Relaxed crystal structures

Ca2RuH4 (I4/mmm), relaxed in r2SCAN:
{"group": "I4/mmm", "cell": {"a": 5.086, "c": 6.842}, "sites": [["Ca", "4d", 0, 0.5, 0.25], ["Ru", "2a", 0, 0, 0], ["H", "8h", 0.2394, 0.2394, 0]]}

Li2PdH4 (P42/mnm), relaxed in r2SCAN:
{"group": "P4_2/mnm", "cell": {"a": 4.247, "c": 7.29}, "sites": [["Li", "4d", 0, 0.5, 0.25], ["Pd", "2a", 0, 0, 0], ["H", "4e", 0, 0, 0.2239], ["H", "4f", 0.2722, 0.2722, 0]]}

Li2MgH4 (Fd-3m), relaxed in r2SCAN:
{"group": "Fd-3m", "origin": 2, "cell": {"a": 8.121}, "sites": [["Li", "16d", 0.5, 0.5, 0.5], ["Mg", "8a", 0.125, 0.125, 0.125], ["H", "32e", 0.2567, 0.2567, 0.2567]]}

Na2MgH4 (Fd-3m), relaxed in r2SCAN:
{"group": "Fd-3m", "origin": 2, "cell": {"a": 9.063}, "sites": [["Na", "16d", 0.5, 0.5, 0.5], ["Mg", "8a", 0.125, 0.125, 0.125], ["H", "32e", 0.245, 0.245, 0.245]]}

Na2ZnH4 (Fd-3m), relaxed in r2SCAN:
{"group": "Fd-3m", "origin": 2, "cell": {"a": 8.755}, "sites": [["Na", "16d", 0.5, 0.5, 0.5], ["Zn", "8a", 0.125, 0.125, 0.125], ["H", "32e", 0.2365, 0.2365, 0.2365]]}

Li2MgH4 (Fd-3m), relaxed in HSE06:
{"group": "Fd-3m", "origin": 2, "cell": {"a": 8.082}, "sites": [["Li", "16d", 0.5, 0.5, 0.5], ["Mg", "8a", 0.125, 0.125, 0.125], ["H", "32e", 0.2572, 0.2572, 0.2572]]}

Li2MgH4 (P4122), relaxed in r2SCAN:
{"group": "P4_122", "cell": {"a": 5.794, "c": 8.167}, "sites": [["Li", "4a", 0, 0.2299, 0], ["Mg", "4b", 0.5, 0.2345, 0], ["Li", "4c", 0.2494, 0.2494, 0.375], ["H", "8d", 0.9842, 0.7464, 0.2583], ["H", "8d", 0.5232, 0.2568, 0.2392]]}
